Relaxed point defects in Mn2FeGe3 (Cmmm)

Each is one defect in a periodic cell, named by the atoms that it adds and removes. Nearby atoms may have rearranged, and its site needn't be the most stable one. Unless it was free, the lattice is the bulk crystal's, which may come from another functional.

Sb in place of one Mn atom (Fe8Ge24Mn15Sb, net moment 50.3 μB), relaxed in r2SCAN:
48
Lattice="5.057 0 8.1875 -5.057 0 8.1875 -5.057 -8.6139 0" pbc="T T T"
Sb -3.787 -6.458 1.217
Ge -2.595 -2.734 2.038
Ge 0.076 -1.567 2.038
Mn -3.787 -6.458 3.907
Fe -2.518 -4.287 4.11
Mn -1.259 -2.15 4.12
Fe 0 -0.014 4.11
Ge 0.055 -4.285 4.169
Ge -2.573 -0.016 4.169
Ge -5.014 -7.162 6.092
Ge -2.561 -5.753 6.092
Ge -2.537 -2.894 6.134
Ge 0.019 -1.408 6.134
Ge -0.011 -4.274 7.994
Ge -2.507 -0.028 7.994
Mn -6.363 -6.472 8.138
Mn -3.788 -6.457 8.123
Mn -1.212 -6.444 8.138
Fe -10.061 -8.589 8.157
Fe -5.069 -8.607 8.162
Ge -5.03 -4.301 8.153
Fe -2.506 -4.308 8.162
Fe 2.486 -4.326 8.157
Mn -1.259 -2.151 8.165
Mn 1.252 -2.162 8.16
Mn -3.77 -2.14 8.16
Ge 2.512 0 8.153
Ge -4.956 -7.272 10.218
Ge -2.62 -5.643 10.218
Ge -2.491 -2.871 10.212
Ge -0.027 -1.43 10.212
Ge -1.068 -7.82 10.275
Ge -6.506 -5.094 10.276
Ge -7.589 -8.602 12.22
Ge 0.014 -4.313 12.22
Mn -6.304 -6.469 12.299
Mn -3.787 -6.457 12.324
Mn -1.271 -6.446 12.298
Fe -2.504 -4.294 12.256
Mn -1.259 -2.151 12.269
Mn 1.251 -2.165 12.282
Mn -3.769 -2.137 12.282
Fe -0.014 -0.007 12.256
Ge -4.998 -7.196 14.318
Ge -2.577 -5.719 14.318
Ge -2.52 -2.896 14.305
Ge 0.002 -1.405 14.305
Mn -1.259 -2.151 16.331

Sb in place of one Fe atom (Fe7Ge24Mn16Sb, net moment 50.8 μB), relaxed in r2SCAN:
48
Lattice="5.057 0 8.1875 -5.057 0 8.1875 -5.057 -8.6139 0" pbc="T T T"
Sb -5.051 -8.613 1.332
Ge -2.398 -5.689 2.021
Ge -2.648 -2.919 2.02
Fe -5.052 -8.61 4.006
Mn -3.784 -6.446 4.1
Fe -2.523 -4.304 4.11
Mn -1.263 -2.161 4.099
Ge 0.005 -4.357 4.193
Ge -5.052 -4.251 4.192
Ge -5.052 -7.225 6.115
Ge -2.494 -5.756 6.117
Ge -2.552 -2.852 6.117
Ge 0.005 -1.384 6.115
Ge -7.512 -8.611 8.073
Ge -2.591 -8.611 8.074
Mn -6.313 -6.462 8.145
Mn -3.791 -6.462 8.145
Ge -5.052 -4.312 8.105
Fe -2.523 -4.304 8.12
Ge 0.005 -4.296 8.106
Mn -1.256 -2.146 8.145
Mn 1.266 -2.146 8.146
Fe -5.052 -8.611 8.172
Mn -8.848 -6.515 8.17
Mn -1.255 -6.515 8.17
Mn -3.791 -2.093 8.169
Mn 3.801 -2.093 8.169
Ge -5.052 -7.198 10.198
Ge -2.648 -5.689 10.208
Ge -2.399 -2.919 10.208
Ge 0.005 -1.41 10.198
Ge 0.005 -5.878 10.257
Ge -5.052 -2.734 10.256
Ge -7.599 -8.611 12.201
Ge -2.505 -8.611 12.201
Fe -5.052 -8.611 12.251
Mn -6.314 -6.472 12.256
Mn -3.789 -6.472 12.256
Mn -1.263 -6.446 12.288
Fe -2.523 -4.304 12.298
Mn -3.784 -2.161 12.287
Mn -1.257 -2.135 12.256
Mn 1.268 -2.135 12.256
Ge -5.052 -7.233 14.303
Ge -2.553 -5.756 14.305
Ge -2.495 -2.852 14.304
Ge 0.005 -1.375 14.302
Fe -2.523 -4.304 16.307

Sb in place of one Ge atom (Fe8Ge23Mn16Sb, net moment 49.9 μB), relaxed in r2SCAN:
48
Lattice="5.057 0 8.1875 -5.057 0 8.1875 -5.057 -8.6139 0" pbc="T T T"
Ge -5.13 -7.15 2.047
Ge -2.523 -5.631 2.047
Ge -0.074 -1.458 2.047
Ge -2.523 -2.867 2.051
Ge -7.58 -8.611 4.121
Fe -5.074 -8.611 4.063
Mn -6.324 -6.455 4.121
Mn -3.799 -6.453 4.066
Ge -5.052 -4.304 4.12
Fe -2.523 -4.295 4.116
Ge 0.005 -4.304 4.12
Mn -3.779 -2.153 4.121
Mn -1.267 -2.153 4.121
Ge -5.042 -7.227 6.139
Ge -2.523 -5.763 6.117
Ge 0.015 -1.381 6.139
Ge -2.523 -2.861 6.158
Fe -4.995 -8.611 8.21
Ge -2.523 -8.611 8.164
Fe -0.051 -8.611 8.209
Mn -3.775 -6.452 8.165
Mn -1.272 -6.452 8.165
Mn -6.285 -6.417 8.198
Mn 1.239 -6.417 8.198
Ge -5.052 -4.304 8.156
Fe -2.523 -4.318 8.166
Ge 0.005 -4.304 8.156
Mn -3.818 -2.191 8.198
Mn -1.228 -2.191 8.198
Mn 1.282 -2.156 8.165
Sb -7.58 -8.611 8.883
Ge -4.973 -7.15 10.235
Ge -2.523 -5.741 10.238
Ge -2.523 -2.977 10.235
Ge 0.084 -1.458 10.235
Ge -7.58 -8.611 11.759
Fe -5.03 -8.611 12.251
Mn -6.305 -6.453 12.254
Mn -3.779 -6.455 12.308
Fe -2.523 -4.313 12.303
Mn -3.799 -2.155 12.254
Mn -1.248 -2.155 12.254
Ge -5.061 -7.227 14.326
Ge -2.523 -5.747 14.346
Ge -2.523 -2.845 14.304
Ge -0.004 -1.381 14.326
Fe -2.523 -4.29 16.354
Mn -1.272 -2.156 16.353

P in place of one Mn atom (Fe8Ge24Mn15P, net moment 48.6 μB), relaxed in r2SCAN:
48
Lattice="5.057 0 8.1875 -5.057 0 8.1875 -5.057 -8.6139 0" pbc="T T T"
P -3.786 -6.459 0.016
Ge -5.097 -7.25 2.115
Ge -2.479 -5.664 2.115
Ge -2.541 -2.861 2.052
Ge 0.023 -1.439 2.052
Mn -6.316 -6.457 4.096
Mn -3.788 -6.457 4.067
Ge -5.05 -4.3 4.102
Fe -2.521 -4.289 4.126
Mn -3.788 -2.15 4.095
Mn -1.259 -2.15 4.093
Ge -2.526 -0.001 4.09
Fe 0.003 -0.011 4.126
Ge 2.531 -0.001 4.102
Ge -5.04 -7.181 6.142
Ge -2.535 -5.734 6.142
Ge -2.517 -2.866 6.149
Ge -0.001 -1.434 6.149
Fe -10.028 -8.568 8.188
Fe -5.067 -8.6 8.189
Ge -2.512 -8.599 8.188
Mn -6.409 -6.47 8.189
Mn -3.788 -6.458 8.189
Mn -1.167 -6.445 8.189
Ge -5.063 -4.316 8.188
Fe -2.509 -4.316 8.189
Fe 2.454 -4.347 8.188
Ge -0.045 -4.213 8.185
Mn -6.316 -2.151 8.189
Mn -3.785 -2.154 8.189
Mn -1.259 -2.151 8.19
Mn 1.267 -2.147 8.189
Ge -2.472 -0.089 8.185
Ge -5.039 -7.181 10.237
Ge -2.537 -5.734 10.237
Ge -2.518 -2.867 10.229
Ge -0.001 -1.434 10.229
Mn -6.316 -6.458 12.284
Mn -3.788 -6.457 12.312
Ge -5.049 -4.3 12.278
Fe -2.52 -4.289 12.253
Mn -3.788 -2.151 12.283
Mn -1.259 -2.15 12.285
Fe 0.003 -0.011 12.252
Ge -5.089 -7.247 14.265
Ge -2.486 -5.668 14.265
Ge -2.541 -2.863 14.326
Ge 0.023 -1.438 14.326

P in place of one Fe atom (Fe7Ge24Mn16P, net moment 48.5 μB), relaxed in r2SCAN:
48
Lattice="5.057 0 8.1875 -5.057 0 8.1875 -5.057 -8.6139 0" pbc="T T T"
Fe -2.525 -4.305 0.002
Ge -2.552 -5.726 2.049
Ge -2.502 -2.886 2.049
Ge -5.049 -7.071 2.144
Ge 0.008 -1.537 2.144
Ge -7.582 -8.611 4.096
Fe -5.053 -8.611 4.081
Mn -6.325 -6.451 4.147
Mn -3.78 -6.45 4.148
Ge -5.053 -4.304 4.095
Fe -2.525 -4.304 4.096
Mn -1.268 -2.157 4.147
Mn 1.276 -2.157 4.148
Ge -2.503 -5.722 6.143
Ge -2.551 -2.882 6.143
Ge -5.052 -7.198 6.154
Ge 0.005 -1.409 6.154
P -10.041 -8.611 8.179
Ge -7.442 -8.611 8.193
Fe -5.053 -8.611 8.189
Ge -2.659 -8.611 8.193
Mn -8.87 -6.548 8.19
Mn -1.24 -6.549 8.19
Mn -6.322 -6.447 8.189
Mn -3.786 -6.446 8.189
Ge -5.055 -4.273 8.19
Fe -2.526 -4.303 8.19
Ge 0.002 -4.335 8.19
Mn -1.265 -2.161 8.19
Mn 1.271 -2.161 8.19
Mn -3.813 -2.06 8.19
Mn 3.817 -2.059 8.19
Ge -5.052 -7.198 10.225
Ge -2.502 -5.722 10.237
Ge -2.552 -2.882 10.237
Ge 0.005 -1.41 10.225
Mn -6.325 -6.451 12.231
Mn -3.78 -6.451 12.23
Mn -1.268 -2.157 12.231
Mn 1.277 -2.157 12.23
Ge -7.582 -8.611 12.282
Fe -5.053 -8.611 12.297
Ge -5.053 -4.304 12.283
Fe -2.525 -4.304 12.284
Ge -5.049 -7.067 14.234
Ge 0.008 -1.541 14.234
Ge -2.55 -5.726 14.33
Ge -2.503 -2.886 14.33

P in place of one Ge atom (Fe8Ge23Mn16P, net moment 50.7 μB), relaxed in r2SCAN:
48
Lattice="5.057 0 8.1875 -5.057 0 8.1875 -5.057 -8.6139 0" pbc="T T T"
Ge -2.528 -2.882 2.049
Ge -5.062 -7.192 2.056
Ge -2.528 -5.728 2.053
Ge -0.005 -1.422 2.056
Mn -6.321 -6.459 4.097
Mn -3.792 -6.459 4.09
Mn -1.265 -6.459 4.09
Ge -5.057 -4.307 4.094
Fe -2.528 -4.307 4.094
Ge 0 -4.307 4.094
Mn -3.792 -2.155 4.097
Mn -1.265 -2.155 4.097
Ge -2.528 0 4.135
Fe 0 0 4.094
Ge -5.052 -7.192 6.132
Ge -2.528 -5.731 6.138
Ge -2.528 -2.886 6.135
Ge 0.005 -1.422 6.132
Mn -8.833 -6.495 8.187
Mn -6.338 -6.495 8.187
Mn -3.797 -6.462 8.187
Mn -1.26 -6.462 8.187
Fe -7.585 -4.315 8.187
Ge -5.057 -4.307 8.187
Fe -2.528 -4.299 8.187
Ge 0 -4.307 8.187
Mn -6.317 -2.152 8.187
Mn 1.26 -2.152 8.187
Mn -3.776 -2.119 8.187
Mn -1.281 -2.119 8.187
Fe -5.037 0 8.187
P -2.528 0 8.187
Fe -0.02 0 8.187
Ge 2.528 0 8.187
Ge -5.052 -7.192 10.243
Ge -2.528 -5.731 10.236
Ge -2.528 -2.886 10.24
Ge 0.005 -1.422 10.243
Ge -2.528 0 12.24
Mn -3.792 -6.459 12.285
Fe -2.528 -4.307 12.281
Mn -3.792 -2.155 12.278
Mn -1.265 -2.155 12.278
Fe 0 0 12.281
Ge -5.062 -7.192 14.319
Ge -2.528 -5.728 14.322
Ge -2.528 -2.882 14.326
Ge -0.005 -1.422 14.319
